Relaxed structures from a DFT study of MoO2Cl2 adsorbed on hydroxylated monoclinic ZrO2(-111), with 4.5 bridging OH per nm²

They can include metastable forms and reference structures, such as a clean host or a free molecule. Learned potentials proposed many of the starting structures, and made any amorphous part.

A slab (Cl2H12MoO80Zr36), relaxed in r2SCAN+rVV10 with the first 45 atoms held:
131
Lattice="11.9703 0 0 -4.9808 11.1149 0 0 0 31" pbc="T T F"
H 0.136 2.003 5.001
H 6.455 5.707 5.001
H 0.808 9.414 5
H 7.439 2.711 5.131
H 1.79 6.416 5.131
H -3.862 10.115 5.135
O -0.314 2.757 5.399
O 6.005 6.461 5.4
O 0.357 10.167 5.4
O 7.946 3.331 5.665
O 2.297 7.037 5.664
O -3.355 10.739 5.665
O 10.665 0.424 6.316
O 5.014 4.129 6.315
O -0.636 7.834 6.316
O 4.149 0.677 6.63
O 8.146 0.699 6.563
Zr 9.684 2.355 6.648
O -1.501 4.382 6.631
O 2.496 4.404 6.561
Zr 4.033 6.059 6.648
O -3.155 8.109 6.562
O 4.819 8.087 6.63
Zr -1.617 9.764 6.647
Zr 3.741 2.632 7.046
Zr -1.91 6.337 7.046
Zr 4.411 10.042 7.046
Zr 6.226 0.108 7.101
Zr 0.575 3.813 7.1
Zr 6.894 7.518 7.101
O 1.75 2.014 7.175
O 8.07 5.719 7.178
O 2.42 9.424 7.178
Zr 0.501 0.4 7.405
Zr 6.821 4.106 7.405
Zr 1.17 7.811 7.405
O 5.89 2.14 7.743
O 0.24 5.845 7.743
O 6.559 9.55 7.743
O -0.659 2.231 8.026
O 5.661 5.936 8.027
O 0.011 9.641 8.027
O 8.57 3.07 8.241
O 2.919 6.775 8.241
O -2.731 10.48 8.24
O 3.799 3.016 8.979
O -1.86 6.704 8.989
O 4.472 10.426 8.995
O 6.689 0.194 9.317
O 1.023 3.903 9.309
O 7.353 7.594 9.327
O 0.237 0.312 9.544
O 6.571 4.021 9.544
O 0.911 7.726 9.544
Zr 5.558 2.029 9.837
Zr -0.091 5.739 9.843
Zr 6.222 9.445 9.869
O 4.248 0.466 10.019
O -1.407 4.167 10.049
O 4.916 7.877 10.019
Zr -0.272 2.331 10.158
Zr 6.04 6.039 10.176
Zr 0.39 9.749 10.167
Zr 8.624 3.547 10.279
Zr 2.969 7.266 10.258
Zr -2.682 10.961 10.253
O 9.744 1.73 10.442
O 4.091 5.44 10.407
O -1.564 9.13 10.401
Zr 8.44 0.148 10.591
Zr 2.773 3.872 10.568
Zr -2.88 7.568 10.587
O 1.791 1.878 10.85
O 8.104 5.548 10.921
O 2.455 9.289 10.888
O 7.294 1.995 11.105
O 1.651 5.701 11.101
O -3.999 9.402 11.106
O 4.55 2.926 11.415
O -1.113 6.599 11.436
O 5.217 10.309 11.481
O -0.218 2.801 12.181
O 6.097 6.533 12.195
O 0.437 10.203 12.181
O 3.336 7.354 12.389
O -2.323 11.06 12.382
O 8.969 3.608 12.529
O 8.139 0.076 12.697
O 2.446 3.751 12.664
O -3.223 7.455 12.684
Zr 1.551 1.758 13.007
Zr 2.171 9.188 13.03
Zr 7.833 5.491 13.062
O 0.238 0.18 13.227
Zr 7.651 2.046 13.302
Zr 2.15 5.798 13.319
O 0.94 7.576 13.269
Zr -3.566 9.491 13.325
Zr 4.558 3.254 13.361
O 6.576 3.877 13.375
Zr -1.07 6.997 13.369
Zr 5.267 10.673 13.47
O 5.74 1.442 13.636
Zr -1.185 3.667 13.762
O 0.187 5.213 13.778
O 4.178 5.223 13.788
Zr 4.967 7.267 13.781
O -1.486 8.929 13.76
O 6.465 8.905 13.779
Zr -0.699 10.948 13.774
O 3.321 1.754 14.113
O -2.324 5.479 14.118
O 3.979 9.172 14.091
O 9.623 1.578 14.187
O 0.524 2.604 14.65
O 1.019 9.978 14.707
O 6.687 6.318 14.759
O 3.029 6.858 15.025
O -2.672 10.538 15.005
H 0.27 2.05 15.402
H 6.503 5.632 15.41
H 1.535 10.393 15.419
H 1.846 0.117 15.489
O 7.611 2.35 15.534
H 2.6 7.607 15.456
O 10.261 3.334 15.858
Cl 11.087 0.263 16.303
Mo 9.068 1.733 16.3
H -1.651 3.985 16.563
Cl 3.056 10.797 16.844
O 9.081 2.379 17.85

A slab (Cl2H12MoO80Zr36), relaxed in r2SCAN+rVV10 with the first 45 atoms held:
131
Lattice="11.9703 0 0 -4.9808 11.1149 0 0 0 31" pbc="T T F"
H 0.136 2.003 5.001
H 6.455 5.707 5.001
H 0.808 9.414 5
H 7.439 2.711 5.131
H 1.79 6.416 5.131
H -3.862 10.115 5.135
O -0.314 2.757 5.399
O 6.005 6.461 5.4
O 0.357 10.167 5.4
O 7.946 3.331 5.665
O 2.297 7.037 5.664
O -3.355 10.739 5.665
O 10.665 0.424 6.316
O 5.014 4.129 6.315
O -0.636 7.834 6.316
O 4.149 0.677 6.63
O 8.146 0.699 6.563
Zr 9.684 2.355 6.648
O -1.501 4.382 6.631
O 2.496 4.404 6.561
Zr 4.033 6.059 6.648
O -3.155 8.109 6.562
O 4.819 8.087 6.63
Zr -1.617 9.764 6.647
Zr 3.741 2.632 7.046
Zr -1.91 6.337 7.046
Zr 4.411 10.042 7.046
Zr 6.226 0.108 7.101
Zr 0.575 3.813 7.1
Zr 6.894 7.518 7.101
O 1.75 2.014 7.175
O 8.07 5.719 7.178
O 2.42 9.424 7.178
Zr 0.501 0.4 7.405
Zr 6.821 4.106 7.405
Zr 1.17 7.811 7.405
O 5.89 2.14 7.743
O 0.24 5.845 7.743
O 6.559 9.55 7.743
O -0.659 2.231 8.026
O 5.661 5.936 8.027
O 0.011 9.641 8.027
O 8.57 3.07 8.241
O 2.919 6.775 8.241
O -2.731 10.48 8.24
O 3.8 3.018 9.001
O -1.849 6.714 8.977
O 4.456 10.416 8.987
O 6.681 0.189 9.331
O 1.044 3.896 9.318
O 7.339 7.6 9.301
O 0.243 0.322 9.546
O 6.558 4.019 9.543
O 0.922 7.723 9.546
Zr -0.084 5.729 9.837
Zr 6.222 9.443 9.841
Zr 5.549 2.041 9.875
O 4.247 0.469 10.03
O -1.402 4.17 10.013
O 4.912 7.873 10.053
Zr -0.28 2.345 10.164
Zr 6.05 6.037 10.159
Zr 0.39 9.743 10.168
Zr 8.618 3.554 10.254
Zr 2.973 7.248 10.281
Zr -2.684 10.962 10.256
O 9.737 1.727 10.408
O 4.096 5.436 10.436
O -1.557 9.136 10.389
Zr 8.418 0.166 10.59
Zr 2.8 3.857 10.606
Zr -2.877 7.574 10.557
O 1.792 1.885 10.894
O 8.112 5.58 10.851
O 2.456 9.255 10.92
O 7.297 2.004 11.117
O 1.649 5.689 11.112
O -4.012 9.392 11.081
O -1.095 6.618 11.411
O 5.2 10.315 11.429
O 4.566 2.919 11.498
O -0.228 2.823 12.182
O 6.112 6.504 12.183
O 0.439 10.222 12.195
O 8.976 3.66 12.392
O -2.341 10.994 12.358
O 3.326 7.306 12.525
O -3.189 7.459 12.645
O 8.075 0.063 12.69
O 2.517 3.801 12.739
Zr 1.494 1.755 13.008
Zr 7.871 5.474 13.009
Zr 2.185 9.184 13.057
O 0.259 0.183 13.258
Zr 7.741 2.1 13.341
O 6.554 3.901 13.308
Zr 2.037 5.752 13.328
Zr -3.511 9.492 13.307
Zr -1.081 6.96 13.352
O 0.933 7.573 13.351
Zr 5.239 10.71 13.363
Zr 4.587 3.256 13.504
O 0.113 5.166 13.701
O 6.49 8.956 13.732
O 9.829 1.536 13.775
Zr -1.357 3.547 13.782
Zr 5.143 7.386 13.766
O -1.469 8.917 13.792
Zr -0.684 10.922 13.773
O 5.822 1.521 13.886
O 3.328 1.664 13.934
O -2.321 5.463 14.112
O 3.979 9.196 14.103
O 4.131 5.348 14.2
O 6.914 6.429 14.621
O 0.412 2.589 14.734
O 1.049 9.996 14.756
O 8.644 3.132 15.028
O -2.653 10.55 15.01
H 0.974 3.096 15.335
H 1.877 0.172 15.437
H 1.542 10.536 15.382
H 8.172 3.826 15.505
O 2.135 5.967 15.5
H 6.911 6.106 15.533
O 4.67 7.241 15.909
H 1.423 6.205 16.101
Cl 3.5 3.289 16.232
Mo 3.98 5.69 16.362
Cl 6.08 4.873 17.112
O 3.217 5.976 17.827
